Relaxed crystal structures

Bi4MgO9 (P2/c), relaxed in HSE06:
{"group": "P2/c", "cell": {"a": 8.128, "b": 5.68, "c": 11.08, "beta": 128.59}, "sites": [["Bi", "4g", 0.2052, 0.1873, 0.0605], ["Bi", "4g", 0.3689, 0.2776, 0.8491], ["Mg", "2e", 0, 0.2213, 0.25], ["O", "2f", 0.5, 0.059, 0.25], ["O", "4g", 0.1182, 0.1339, 0.6168], ["O", "4g", 0.1729, 0.3801, 0.1996], ["O", "4g", 0.245, 0.0035, 0.4173], ["O", "4g", 0.291, 0.4545, 0.9843]]}

CaBi4O9 (P2/c), relaxed in HSE06:
{"group": "P2/c", "cell": {"a": 8.271, "b": 5.749, "c": 11.353, "beta": 130.1}, "sites": [["Ca", "2e", 0, 0.2346, 0.25], ["Bi", "4g", 0.2056, 0.3062, 0.0518], ["Bi", "4g", 0.3813, 0.2473, 0.8522], ["O", "2f", 0.5, 0.4366, 0.25], ["O", "4g", 0.1074, 0.4101, 0.633], ["O", "4g", 0.1887, 0.0875, 0.1796], ["O", "4g", 0.2634, 0.0541, 0.9509], ["O", "4g", 0.2854, 0.4861, 0.4426]]}

Bi4ZnO9 (P2/c), relaxed in HSE06:
{"group": "P2/c", "cell": {"a": 8.074, "b": 5.705, "c": 11.057, "beta": 127.81}, "sites": [["Bi", "4g", 0.2068, 0.1813, 0.0641], ["Bi", "4g", 0.3655, 0.2862, 0.8472], ["Zn", "2e", 0, 0.2064, 0.25], ["O", "2f", 0.5, 0.0499, 0.25], ["O", "4g", 0.1174, 0.1434, 0.6119], ["O", "4g", 0.1694, 0.3746, 0.2026], ["O", "4g", 0.2415, -0.0018, 0.4143], ["O", "4g", 0.3102, 0.4482, 1.0008]]}

MgSb4O9 (P2/c), relaxed in HSE06:
{"group": "P2/c", "cell": {"a": 8.539, "b": 5.464, "c": 10.562, "beta": 131.2}, "sites": [["Sb", "4g", 0.2038, 0.1765, 0.061], ["Sb", "4g", 0.3257, 0.2929, 0.8456], ["Mg", "2e", 0, 0.2709, 0.25], ["O", "2f", 0.5, 0.1138, 0.25], ["O", "4g", 0.1205, 0.1351, 0.6155], ["O", "4g", 0.1837, 0.3766, 0.199], ["O", "4g", 0.2211, 0.0023, 0.4112], ["O", "4g", 0.2042, 0.4489, 0.938]]}

CaSb4O9 (P2/c), relaxed in HSE06:
{"group": "P2/c", "cell": {"a": 8.186, "b": 5.714, "c": 10.635, "beta": 129.11}, "sites": [["Sb", "4g", 0.2125, 0.1808, 0.0561], ["Sb", "4g", 0.3425, 0.2745, 0.8344], ["Ca", "2e", 0, 0.2644, 0.25], ["O", "2f", 0.5, 0.0942, 0.25], ["O", "4g", 0.1118, 0.1118, 0.62], ["O", "4g", 0.1899, 0.3994, 0.1786], ["O", "4g", 0.2648, -0.001, 0.4285], ["O", "4g", 0.2249, 0.4304, 0.9325]]}

ZnSb4O9 (P2/c), relaxed in HSE06:
{"group": "P2/c", "cell": {"a": 8.336, "b": 5.525, "c": 10.502, "beta": 129.93}, "sites": [["Sb", "4g", 0.2056, 0.1743, 0.0613], ["Sb", "4g", 0.3284, 0.2947, 0.8407], ["Zn", "2e", 0, 0.2528, 0.25], ["O", "2f", 0.5, 0.105, 0.25], ["O", "4g", 0.1183, 0.1351, 0.6138], ["O", "4g", 0.1793, 0.3764, 0.197], ["O", "4g", 0.2285, 0.0011, 0.4117], ["O", "4g", 0.2177, 0.4446, 0.946]]}
